Relaxed structures from a DFT study of these cases:
- a Si dangling bond (backed by two O and one Ge) with added H near the interface of SiO2 on Ge(001)
- a Si dangling bond (backed by two O and one Ge) near the interface of SiO2 on Ge(001)

They can include metastable forms and reference structures, such as a clean host or a free molecule. Learned potentials proposed many of the starting structures, and made any amorphous part.

A periodic cell (Ge96H5O71Si30, charge +1), relaxed in r2SCAN:
202
Lattice="11.3532 0 0 0 11.3532 0 -0.0758 -0.4005 28.642" pbc="T T T"
O 11.351 5.708 0.348
O 5.641 11.247 0.347
Ge 9.832 10.125 0.616
Ge 6.954 6.875 0.786
Ge 10.286 4.388 0.86
Ge 6.71 1.128 1.03
Ge 3.661 3.707 1.023
Ge 4.516 10.062 1.009
Ge 2.024 1.858 1.073
Ge 1.146 6.801 1.137
Ge 8.451 5.478 2.14
Ge 11.177 8.589 2.136
Ge 5.476 2.744 2.341
Ge 0.078 2.75 2.264
Ge 5.665 8.357 2.278
Ge 2.864 11.298 2.345
Ge 8.444 11.278 2.257
Ge 2.716 5.469 2.416
Ge 9.928 1.334 3.616
Ge 7.041 4.127 3.633
Ge 9.831 7.032 3.569
Ge 1.338 9.848 3.628
Ge 4.197 6.97 3.668
Ge 7.1 9.783 3.702
Ge 4.235 1.279 3.849
Ge 1.332 4.117 3.869
Ge 8.507 2.741 5.039
Ge 5.66 5.59 5.062
Ge 11.237 5.629 5.097
Ge 2.752 8.402 5.06
Ge 8.487 8.374 5.119
Ge 11.303 11.255 5.084
Ge 2.786 2.684 5.221
Ge 5.667 11.19 5.156
Ge 7.152 1.273 6.478
Ge 4.209 4.208 6.498
Ge 9.854 4.183 6.516
Ge 1.347 6.996 6.531
Ge 7.043 6.983 6.532
Ge 4.188 9.778 6.524
Ge 9.899 9.813 6.525
Ge 1.325 1.292 6.577
Ge 5.891 2.954 7.739
Ge 11.268 2.75 7.94
Ge 5.601 8.369 7.942
Ge 2.699 11.144 7.933
Ge 2.777 5.571 7.959
Ge 8.466 5.59 7.962
Ge 11.288 8.396 7.974
Ge 8.488 11.219 7.968
H 4.924 1.973 8.671
Ge 9.886 1.316 9.36
Ge 1.353 4.134 9.374
Ge 7.105 4.196 9.447
Ge 4.196 6.975 9.383
Ge 9.874 6.983 9.413
Ge 1.321 9.788 9.437
Ge 7.018 9.792 9.35
Ge 3.943 1.025 9.622
Ge 11.267 -0.079 10.811
Ge 8.474 2.681 10.805
Ge 11.299 5.543 10.816
Ge 5.593 5.555 10.817
Ge 2.788 8.382 10.806
Ge 8.418 8.403 10.811
Ge 2.705 2.712 10.878
Ge 5.628 11.132 10.87
Ge 7.039 1.266 12.215
Ge 4.217 4.094 12.235
Ge 9.895 4.079 12.229
Ge 1.376 6.983 12.21
Ge 9.811 9.882 12.201
Ge 1.309 1.277 12.317
Ge 6.998 6.98 12.251
Ge 4.174 9.756 12.3
Ge 11.291 8.496 13.517
Ge 5.644 2.647 13.636
Ge 2.796 5.532 13.61
Ge 8.446 5.509 13.569
Ge 2.74 -0.171 13.704
Ge 8.398 -0.117 13.721
Ge 5.571 8.358 13.746
Ge 11.264 2.691 13.758
Ge 9.913 6.991 14.818
Ge 7.081 4.071 15.016
Ge 4.174 1.268 15.062
Ge 1.334 4.217 15.087
Ge 4.126 6.941 15.144
Ge 1.331 9.757 15.136
Ge 9.82 1.271 15.199
Ge 6.972 9.793 15.169
Ge 0.363 6.183 16.219
Ge 3.035 3.002 16.324
Ge 8.694 8.459 16.286
Ge 5.486 5.299 16.357
Ge 2.22 7.852 16.383
Ge 8.78 3.071 16.468
Ge 11.006 10.915 16.53
Ge 5.528 -0.11 16.553
H 9.869 4.131 16.619
O 9.977 9.52 16.843
O 4.225 4.184 16.906
O 6.622 1.008 17.374
O 2.427 2.326 17.85
O 6.478 5.676 17.787
O 10.831 6.05 17.76
O 8.266 7.659 17.786
H 2.513 8.186 17.842
O 4.584 10.428 17.834
O 5.689 8.079 18.123
O 11.288 0.004 18.226
O 8.349 2.728 18.156
Si 6.93 7.081 18.469
Si 7.016 1.947 18.64
O 1.231 4.496 18.727
Si 5.163 9.375 18.935
O 5.844 2.983 18.997
Si 2.192 3.272 19.141
Si 0.121 5.58 19.17
O 8.944 10.614 19.333
Si 10.547 10.744 19.542
O 3.539 3.949 19.683
O 6.414 9.988 19.723
O 0.803 6.866 19.88
O 11.054 9.249 19.878
O 7.247 1.101 19.987
O 4.05 8.885 19.977
O 10.36 4.899 20.1
O 7.258 7.018 20.07
Si 5.05 3.751 20.153
Si 7.627 10.905 20.216
O 1.581 2.411 20.361
O 5.584 5.225 20.454
O 10.851 0.367 20.792
Si 0.488 8.184 20.768
O 9.539 2.618 21.217
Si 6.865 5.872 21.16
Si 9.552 4.233 21.323
O 8.043 4.779 21.281
O 1.849 8.883 21.302
Si 3.388 8.399 21.363
O 3.36 6.774 21.483
O 5.108 2.988 21.58
O 1.662 4.555 21.846
O 7.865 10.631 21.782
Si 10.434 1.449 21.911
Si 1.602 2.908 21.91
O 11.047 7.679 22.093
Si 2.657 5.698 22.481
O 0.349 2.179 22.594
O 4.172 9.085 22.601
O 10.293 4.616 22.716
O 6.461 6.376 22.656
O 2.875 2.434 22.767
Si 4.244 3.28 22.922
O 9.657 0.674 23.1
Si 8.171 0.06 23.166
O 3.857 4.842 23.168
O 7.159 1.301 23.383
O 1.753 6.59 23.488
O 4.844 0.147 23.571
Si 0.347 7.412 23.559
Si 4.333 10.01 23.921
O 8.312 5.345 24.146
Si 5.788 1.277 24.23
O 5.091 2.729 24.161
Si 9.901 5.159 24.18
Si 7.042 6.314 24.177
O 0.599 8.854 24.234
O 10.662 6.558 24.445
O 7.949 10.367 24.375
O 7.516 7.802 24.558
O 2.889 10.184 24.611
O 5.469 9.386 24.907
Si 7.069 9.24 25.125
Si 1.607 9.503 25.298
O 10.227 4.148 25.404
O 6.115 5.72 25.391
O 6.097 1.008 25.806
O 8.301 2.453 26.048
O 2.173 8.315 26.248
O 0.78 10.578 26.197
Si 9.206 3.695 26.575
H 9.65 7.94 26.606
O 7.481 9.279 26.705
Si 6.888 2.058 26.752
Si 6.536 4.979 26.79
O 6.016 3.44 26.866
O 8.168 4.918 26.939
Si 8.651 8.511 27.533
Si 2.444 8.367 27.831
Si 0.812 10.867 27.792
O 9.953 3.237 27.929
O 1.689 0.849 28.053
O 5.941 5.766 28.09
O 7.25 1.469 28.201
H 3.942 3.668 28.234
O 3.951 8.84 28.16
O 2.113 6.927 28.452
O 1.462 9.517 28.477
O 10.757 -0.299 28.566
O 8.091 7.418 28.568

A periodic cell (Ge96H5O71Si30, net moment 1 μB), relaxed in r2SCAN:
202
Lattice="11.3532 0 0 0 11.3532 0 -0.0758 -0.4005 28.642" pbc="T T T"
O 11.348 5.66 0.335
O 5.642 11.202 0.345
Ge 9.81 10.108 0.622
Ge 6.926 6.859 0.791
Ge 10.259 4.364 0.862
Ge 6.683 1.108 1.03
Ge 3.617 3.691 1.018
Ge 4.5 10.04 1.026
Ge 1.984 1.843 1.083
Ge 1.125 6.776 1.121
Ge 8.422 5.457 2.138
Ge 11.156 8.557 2.118
Ge 0.037 2.729 2.28
Ge 5.432 2.725 2.324
Ge 5.641 8.331 2.302
Ge 2.846 11.288 2.347
Ge 8.422 11.265 2.259
Ge 2.698 5.463 2.418
Ge 9.883 1.316 3.64
Ge 6.99 4.106 3.617
Ge 9.809 7.014 3.564
Ge 1.326 9.806 3.6
Ge 4.184 6.934 3.704
Ge 7.083 9.769 3.708
Ge 4.21 1.271 3.859
Ge 1.308 4.108 3.864
Ge 8.405 2.702 5.039
Ge 11.285 11.202 5.047
Ge 5.634 5.535 5.105
Ge 11.213 5.613 5.095
Ge 2.738 8.39 5.067
Ge 8.472 8.354 5.119
Ge 2.761 2.692 5.228
Ge 5.655 11.181 5.161
Ge 1.327 1.215 6.517
Ge 7.062 1.281 6.545
Ge 9.758 4.173 6.452
Ge 1.324 6.989 6.532
Ge 7.034 6.965 6.54
Ge 4.168 9.788 6.529
Ge 9.889 9.796 6.52
Ge 4.223 4.129 6.568
Ge 11.081 2.574 7.725
Ge 2.844 5.633 7.936
Ge 5.622 8.398 7.936
Ge 5.641 2.705 7.974
Ge 8.434 5.556 7.978
Ge 11.298 8.41 7.98
Ge 2.758 11.21 7.968
Ge 8.461 11.2 7.951
H 0.686 3.507 8.663
Ge 4.202 1.278 9.374
Ge 9.842 1.283 9.36
Ge 7.041 4.137 9.406
Ge 4.238 7.015 9.386
Ge 9.874 6.977 9.396
Ge 1.357 9.822 9.417
Ge 7.029 9.802 9.368
Ge 1.716 4.471 9.74
Ge 5.618 -0.142 10.796
Ge 11.295 -0.058 10.792
Ge 8.473 2.708 10.791
Ge 5.62 5.562 10.81
Ge 2.808 8.414 10.801
Ge 8.439 8.41 10.809
Ge 2.859 2.682 10.886
Ge 11.298 5.624 10.893
Ge 7.06 1.273 12.199
Ge 9.907 4.087 12.23
Ge 7.019 6.991 12.245
Ge 1.398 7.054 12.248
Ge 9.837 9.908 12.193
Ge 1.358 1.305 12.282
Ge 4.274 4.114 12.267
Ge 4.202 9.819 12.26
Ge -0.031 8.569 13.545
Ge 8.468 5.53 13.579
Ge 2.819 5.555 13.595
Ge 2.767 -0.141 13.7
Ge 8.414 -0.1 13.706
Ge 5.714 2.67 13.65
Ge 11.301 2.702 13.734
Ge 5.587 8.395 13.711
Ge 9.942 7.028 14.809
Ge 7.127 4.088 15.047
Ge 4.213 1.302 15.053
Ge 1.354 4.242 15.068
Ge 4.151 6.97 15.121
Ge 9.849 1.286 15.18
Ge 1.37 9.805 15.169
Ge 6.988 9.809 15.156
Ge 0.385 6.206 16.209
Ge 3.061 3.034 16.304
Ge 5.503 5.322 16.349
Ge 8.714 8.484 16.282
Ge 2.248 7.869 16.378
Ge 5.544 -0.094 16.544
Ge 8.831 3.081 16.479
Ge 11.022 10.942 16.539
H 9.936 4.118 16.661
O 4.226 4.23 16.919
O 9.983 9.553 16.861
O 6.654 0.999 17.386
O 2.438 2.345 17.826
O 6.483 5.708 17.791
O 10.85 6.065 17.755
O 8.28 7.686 17.788
H 2.542 8.178 17.843
O 4.595 10.46 17.84
O 5.706 8.116 18.126
O 11.275 0.032 18.246
O 8.389 2.72 18.167
Si 6.942 7.111 18.464
Si 7.047 1.95 18.638
O 1.276 4.533 18.72
Si 5.161 9.402 18.938
O 5.876 2.994 18.985
Si 2.201 3.279 19.121
Si 0.14 5.591 19.159
O 8.931 10.605 19.347
Si 10.535 10.751 19.547
O 3.554 3.906 19.711
O 6.391 10.011 19.765
O 0.805 6.876 19.888
O 11.053 9.258 19.884
O 7.261 1.116 19.999
O 4.037 8.895 19.965
Si 5.078 3.749 20.146
O 10.389 4.888 20.09
O 7.258 7.043 20.07
Si 7.622 10.917 20.232
O 1.541 2.425 20.325
O 5.592 5.233 20.438
O 10.831 0.362 20.811
Si 0.483 8.192 20.772
Si 6.87 5.886 21.147
O 9.537 2.627 21.223
Si 9.563 4.243 21.311
O 8.059 4.803 21.26
O 1.846 8.886 21.312
Si 3.385 8.402 21.351
O 3.359 6.776 21.467
O 5.165 3.001 21.582
O 1.656 4.559 21.83
O 7.871 10.647 21.799
Si 10.43 1.458 21.919
Si 1.599 2.912 21.874
O 11.041 7.681 22.096
Si 2.655 5.697 22.462
O 0.358 2.182 22.585
O 6.459 6.375 22.646
O 4.177 9.079 22.591
O 2.893 2.429 22.694
O 10.296 4.624 22.71
Si 4.253 3.279 22.894
O 9.653 0.7 23.121
O 3.854 4.837 23.145
Si 8.169 0.076 23.182
O 7.15 1.312 23.394
O 1.754 6.587 23.475
O 4.842 0.143 23.553
Si 0.348 7.406 23.557
Si 4.33 10.007 23.909
O 8.312 5.354 24.136
Si 5.772 1.276 24.228
O 5.062 2.721 24.155
Si 9.899 5.155 24.178
Si 7.039 6.319 24.169
O 0.599 8.847 24.232
O 10.67 6.547 24.449
O 7.946 10.379 24.387
O 7.511 7.81 24.542
O 2.884 10.185 24.592
O 5.464 9.388 24.899
Si 7.064 9.243 25.125
Si 1.61 9.5 25.293
O 10.208 4.131 25.396
O 6.111 5.722 25.38
O 6.069 1.003 25.803
O 8.277 2.44 26.042
O 2.188 8.316 26.236
O 0.779 10.574 26.186
Si 9.186 3.68 26.571
H 9.625 7.933 26.61
O 7.465 9.272 26.703
Si 6.864 2.051 26.751
O 5.997 3.437 26.849
Si 6.52 4.976 26.783
O 8.152 4.909 26.925
Si 8.629 8.502 27.543
Si 2.43 8.349 27.827
Si 0.794 10.853 27.786
O 9.926 3.217 27.923
O 1.66 0.838 28.055
O 5.92 5.758 28.078
O 7.215 1.458 28.197
H 3.889 3.648 28.225
O 3.935 8.806 28.179
O 2.072 6.904 28.417
O 10.73 -0.324 28.542
O 1.445 9.501 28.461
O 8.057 7.398 28.555

A periodic cell (Ge96H5O71Si30, charge +1), relaxed in HSE06:
202
Lattice="11.3532 0 0 0 11.3532 0 -0.0758 -0.4005 28.642" pbc="T T T"
O 11.31 5.714 0.376
O 5.63 11.217 0.37
Ge 9.833 10.124 0.605
Ge 6.923 6.875 0.792
Ge 10.26 4.387 0.875
Ge 6.685 1.116 1.027
Ge 3.635 3.701 1.023
Ge 4.501 10.044 1.033
Ge 1.993 1.859 1.077
Ge 1.125 6.804 1.118
Ge 8.422 5.476 2.144
Ge 11.164 8.59 2.129
Ge 8.433 11.272 2.246
Ge 0.045 2.746 2.277
Ge 5.445 2.729 2.34
Ge 5.643 8.337 2.309
Ge 2.847 11.302 2.342
Ge 2.697 5.478 2.404
Ge 9.885 1.333 3.633
Ge 7.003 4.12 3.629
Ge 9.807 7.037 3.558
Ge 1.318 9.856 3.616
Ge 4.174 6.946 3.696
Ge 7.089 9.781 3.7
Ge 4.214 1.273 3.859
Ge 1.312 4.125 3.857
Ge 2.737 8.421 5.044
Ge 8.424 2.717 5.052
Ge 5.628 5.548 5.094
Ge 11.209 5.631 5.08
Ge 8.47 8.37 5.118
Ge 11.283 11.253 5.078
Ge 2.763 2.701 5.212
Ge 5.662 11.185 5.159
Ge 7.064 1.292 6.54
Ge 4.221 4.132 6.545
Ge 9.788 4.189 6.473
Ge 1.314 7.03 6.492
Ge 7.02 6.973 6.525
Ge 4.164 9.792 6.519
Ge 9.884 9.815 6.515
Ge 1.329 1.281 6.558
Ge 11.19 2.714 7.859
Ge 2.807 5.631 7.876
Ge 5.591 8.377 7.929
Ge 8.468 11.218 7.949
Ge 5.639 2.717 7.966
Ge 8.418 5.566 7.963
Ge 11.281 8.416 7.97
Ge 2.744 11.203 7.957
Ge 1.115 4.377 9.116
Ge 4.25 1.213 9.347
Ge 7.022 9.787 9.345
Ge 9.863 1.31 9.36
Ge 7.044 4.131 9.398
Ge 4.197 6.981 9.383
Ge 9.827 7.003 9.384
Ge 1.347 9.811 9.407
H 2.01 3.368 10.103
Ge 11.276 -0.089 10.786
Ge 8.453 2.688 10.792
Ge 5.616 5.547 10.792
Ge 11.237 5.604 10.829
Ge 2.793 8.399 10.789
Ge 8.41 8.41 10.807
Ge 5.635 11.167 10.806
Ge 3.01 2.442 11.053
Ge 7.053 1.246 12.204
Ge 9.892 4.063 12.212
Ge 1.394 6.992 12.194
Ge 7.004 6.976 12.242
Ge 9.821 9.877 12.192
Ge 1.318 1.213 12.339
Ge 4.277 4.127 12.279
Ge 4.194 9.784 12.255
Ge 11.302 8.488 13.511
Ge 2.788 5.527 13.607
Ge 8.456 5.502 13.561
Ge 8.41 -0.127 13.715
Ge 5.683 2.631 13.655
Ge 11.286 2.69 13.735
Ge 5.573 8.37 13.712
Ge 2.759 11.141 13.727
Ge 9.923 6.984 14.813
Ge 7.108 4.07 15.025
Ge 4.184 1.258 15.065
Ge 1.337 4.206 15.084
Ge 4.136 6.943 15.116
Ge 1.335 9.728 15.149
Ge 9.845 1.262 15.18
Ge 6.972 9.787 15.155
Ge 0.367 6.167 16.221
Ge 3.038 2.992 16.321
Ge 5.49 5.299 16.34
Ge 8.69 8.451 16.271
Ge 2.232 7.824 16.38
Ge 8.81 3.06 16.46
Ge 11.009 10.901 16.527
Ge 5.543 -0.113 16.558
H 9.907 4.114 16.611
O 9.941 9.54 16.821
O 4.229 4.181 16.857
O 6.633 1.007 17.371
O 2.431 2.337 17.85
O 6.447 5.685 17.783
O 10.851 6.028 17.764
O 8.26 7.628 17.754
H 2.535 8.151 17.839
O 4.608 10.432 17.841
O 8.366 2.716 18.137
O 5.706 8.094 18.133
O 11.292 -0.016 18.218
Si 6.93 7.075 18.463
Si 7.038 1.941 18.634
O 1.241 4.49 18.752
Si 5.178 9.383 18.947
O 5.871 2.973 19.003
Si 2.221 3.279 19.147
Si 0.136 5.58 19.181
O 8.961 10.596 19.349
Si 10.562 10.743 19.546
O 3.575 3.975 19.636
O 6.424 9.995 19.74
O 0.81 6.875 19.876
O 11.075 9.257 19.898
O 7.28 1.095 19.976
O 4.062 8.889 19.98
Si 5.066 3.747 20.147
O 10.383 4.908 20.123
O 7.271 7.007 20.058
Si 7.645 10.902 20.223
O 1.657 2.409 20.38
O 5.618 5.205 20.472
O 10.868 0.387 20.775
Si 0.507 8.186 20.776
O 9.559 2.63 21.227
Si 6.892 5.873 21.163
Si 9.577 4.241 21.343
O 8.074 4.793 21.295
O 1.869 8.882 21.302
Si 3.406 8.406 21.368
O 3.381 6.784 21.5
O 5.071 2.974 21.565
O 7.88 10.636 21.788
Si 10.454 1.455 21.905
Si 1.634 2.91 21.924
O 1.699 4.554 21.851
O 11.076 7.677 22.103
Si 2.681 5.701 22.492
O 0.369 2.181 22.582
O 4.189 9.102 22.598
O 10.31 4.615 22.739
O 6.489 6.385 22.653
O 2.88 2.444 22.821
Si 4.253 3.284 22.929
O 9.681 0.671 23.089
Si 8.196 0.061 23.168
O 3.882 4.847 23.174
O 7.186 1.299 23.388
O 1.772 6.584 23.497
O 4.861 0.166 23.558
Si 0.373 7.412 23.569
Si 4.35 10.032 23.912
O 5.131 2.742 24.144
Si 5.81 1.285 24.223
Si 9.917 5.168 24.198
O 8.334 5.37 24.156
Si 7.057 6.327 24.177
O 0.627 8.854 24.234
O 7.976 10.37 24.375
O 10.691 6.559 24.456
O 7.517 7.816 24.553
O 2.905 10.208 24.594
O 5.487 9.414 24.896
Si 7.082 9.254 25.121
Si 1.632 9.522 25.289
O 10.224 4.156 25.425
O 6.128 5.731 25.385
O 6.098 1.021 25.799
O 8.295 2.461 26.064
O 2.212 8.345 26.237
O 0.798 10.592 26.181
Si 9.197 3.702 26.588
H 9.605 7.878 26.628
O 7.49 9.291 26.697
Si 6.876 2.069 26.753
Si 6.531 4.987 26.785
O 6.007 3.451 26.855
O 8.159 4.924 26.945
Si 8.633 8.507 27.544
Si 2.436 8.366 27.824
Si 0.812 10.874 27.776
O 9.93 3.243 27.945
O 1.668 0.861 28.055
O 5.935 5.766 28.084
O 7.206 1.475 28.204
H 3.92 3.654 28.23
O 3.939 8.792 28.207
O 2.046 6.927 28.405
O 10.751 -0.312 28.536
O 1.467 9.53 28.459
O 8.034 7.473 28.612

A periodic cell (Ge96H5O71Si30, net moment 1 μB), relaxed in HSE06:
202
Lattice="11.3532 0 0 0 11.3532 0 -0.0758 -0.4005 28.642" pbc="T T T"
O 11.296 5.727 0.378
O 5.624 11.224 0.368
Ge 9.814 10.132 0.622
Ge 6.917 6.885 0.788
Ge 10.248 4.4 0.887
Ge 6.672 1.127 1.034
Ge 3.615 3.718 1.014
Ge 4.491 10.059 1.04
Ge 1.974 1.876 1.067
Ge 1.11 6.817 1.128
Ge 11.151 8.604 2.14
Ge 8.405 5.488 2.15
Ge 2.833 -0.027 2.335
Ge 5.423 2.746 2.33
Ge 0.034 2.758 2.286
Ge 5.637 8.35 2.309
Ge 8.421 11.289 2.259
Ge 2.686 5.49 2.409
Ge 9.871 1.35 3.645
Ge 6.974 4.133 3.625
Ge 9.795 7.046 3.566
Ge 1.307 9.888 3.612
Ge 4.165 6.962 3.698
Ge 7.079 9.792 3.709
Ge 4.2 1.289 3.86
Ge 1.303 4.137 3.865
Ge 8.396 2.735 5.044
Ge 2.723 8.45 5.028
Ge 5.608 5.557 5.102
Ge 11.198 5.643 5.089
Ge 8.46 8.38 5.127
Ge 11.275 11.273 5.089
Ge 2.754 2.712 5.222
Ge 5.649 11.198 5.165
Ge 7.051 1.305 6.546
Ge 9.765 4.191 6.462
Ge 7.008 6.979 6.531
Ge 1.315 7.058 6.475
Ge 4.151 9.802 6.522
Ge 9.877 9.828 6.522
Ge 1.315 1.301 6.577
Ge 4.199 4.149 6.563
Ge 11.175 2.759 7.852
Ge 2.76 5.653 7.862
Ge 5.58 8.384 7.934
Ge 5.618 2.717 7.979
Ge 8.413 5.571 7.963
Ge 11.276 8.42 7.969
Ge 2.744 11.221 7.968
Ge 8.461 11.232 7.955
Ge 1.101 4.394 9.109
Ge 4.253 1.207 9.378
Ge 9.873 1.324 9.352
Ge 7.036 4.134 9.398
Ge 4.183 6.969 9.372
Ge 9.82 7.009 9.385
Ge 1.343 9.816 9.406
Ge 7.022 9.788 9.352
H 2.044 3.392 10.092
Ge 11.283 -0.077 10.791
Ge 8.454 2.689 10.788
Ge 5.598 5.535 10.799
Ge 11.23 5.609 10.79
Ge 2.79 8.396 10.782
Ge 8.405 8.411 10.798
Ge 5.636 11.163 10.803
Ge 3.019 2.422 11.058
Ge 7.055 1.243 12.199
Ge 9.904 4.068 12.196
Ge 1.389 6.975 12.175
Ge 7.002 6.968 12.232
Ge 9.828 9.872 12.183
Ge 1.357 1.197 12.343
Ge 4.29 4.08 12.287
Ge 4.191 9.78 12.25
Ge 11.316 8.482 13.501
Ge 2.794 5.506 13.583
Ge 8.462 5.497 13.553
Ge 8.415 -0.134 13.704
Ge 5.71 2.633 13.666
Ge 11.298 2.674 13.71
Ge 5.57 8.36 13.701
Ge 2.756 11.119 13.737
Ge 9.932 6.981 14.8
Ge 4.193 1.251 15.049
Ge 7.141 4.059 15.039
Ge 1.337 4.193 15.066
Ge 4.136 6.921 15.098
Ge 6.97 9.779 15.142
Ge 9.859 1.251 15.165
Ge 1.35 9.7 15.161
Ge 0.368 6.148 16.211
Ge 3.044 2.985 16.302
Ge 5.498 5.284 16.328
Ge 8.691 8.445 16.256
Ge 2.238 7.789 16.38
Ge 5.547 -0.112 16.548
Ge 8.845 3.046 16.465
Ge 11.013 10.883 16.514
H 9.963 4.075 16.633
O 9.912 9.554 16.838
O 4.239 4.165 16.853
O 6.637 1.001 17.378
O 8.254 7.613 17.738
O 2.436 2.336 17.84
O 6.425 5.682 17.794
O 10.851 6.02 17.763
H 2.541 8.103 17.843
O 4.612 10.44 17.845
O 8.39 2.698 18.145
O 5.707 8.099 18.133
O 11.291 -0.026 18.212
Si 6.926 7.072 18.453
Si 7.052 1.937 18.631
O 1.251 4.493 18.759
Si 5.177 9.387 18.944
O 5.896 2.983 19.005
Si 2.232 3.276 19.134
Si 0.138 5.577 19.175
O 8.956 10.592 19.352
Si 10.557 10.741 19.536
O 3.585 3.968 19.634
O 6.417 9.991 19.754
O 0.808 6.874 19.877
O 11.066 9.257 19.906
O 7.278 1.094 19.981
O 4.06 8.892 19.979
Si 5.077 3.746 20.143
O 10.392 4.906 20.127
O 7.27 7.008 20.052
Si 7.641 10.9 20.224
O 1.665 2.406 20.371
O 5.617 5.205 20.488
O 10.861 0.39 20.765
Si 0.503 8.184 20.775
O 9.554 2.633 21.231
Si 6.895 5.881 21.162
Si 9.58 4.245 21.344
O 8.08 4.803 21.299
O 1.865 8.881 21.303
Si 3.404 8.408 21.364
O 3.38 6.786 21.497
O 5.077 2.966 21.56
O 1.7 4.552 21.846
O 7.881 10.635 21.79
Si 10.453 1.455 21.897
Si 1.637 2.908 21.913
O 11.077 7.672 22.105
Si 2.683 5.699 22.485
O 0.372 2.179 22.571
O 4.184 9.103 22.598
O 10.312 4.614 22.743
O 6.496 6.4 22.652
O 2.881 2.443 22.814
Si 4.256 3.281 22.919
O 9.684 0.672 23.085
Si 8.198 0.063 23.167
O 3.886 4.845 23.164
O 7.188 1.301 23.386
O 1.776 6.578 23.495
O 4.863 0.167 23.554
Si 0.378 7.409 23.568
Si 4.348 10.034 23.91
O 5.13 2.742 24.14
Si 5.812 1.287 24.221
Si 9.919 5.168 24.202
O 8.337 5.38 24.154
Si 7.059 6.335 24.179
O 0.634 8.853 24.228
O 7.976 10.374 24.374
O 10.697 6.557 24.46
O 7.518 7.822 24.563
O 2.905 10.214 24.595
O 5.486 9.417 24.893
Si 7.082 9.262 25.127
Si 1.631 9.526 25.29
O 10.221 4.156 25.427
O 6.125 5.733 25.38
O 6.099 1.022 25.796
O 8.294 2.461 26.065
O 2.21 8.352 26.238
O 0.789 10.598 26.172
Si 9.193 3.704 26.594
H 9.617 7.931 26.623
O 7.485 9.31 26.7
Si 6.874 2.071 26.755
O 6.003 3.453 26.845
Si 6.525 4.99 26.784
O 8.153 4.925 26.937
Si 8.631 8.525 27.549
Si 2.424 8.376 27.83
Si 0.791 10.883 27.769
O 1.639 0.875 28.044
O 9.923 3.253 27.951
O 5.925 5.765 28.081
O 7.198 1.478 28.203
H 3.892 3.68 28.221
O 3.927 8.803 28.212
O 2.027 6.94 28.406
O 10.724 -0.314 28.516
O 1.454 9.543 28.452
O 8.03 7.446 28.566
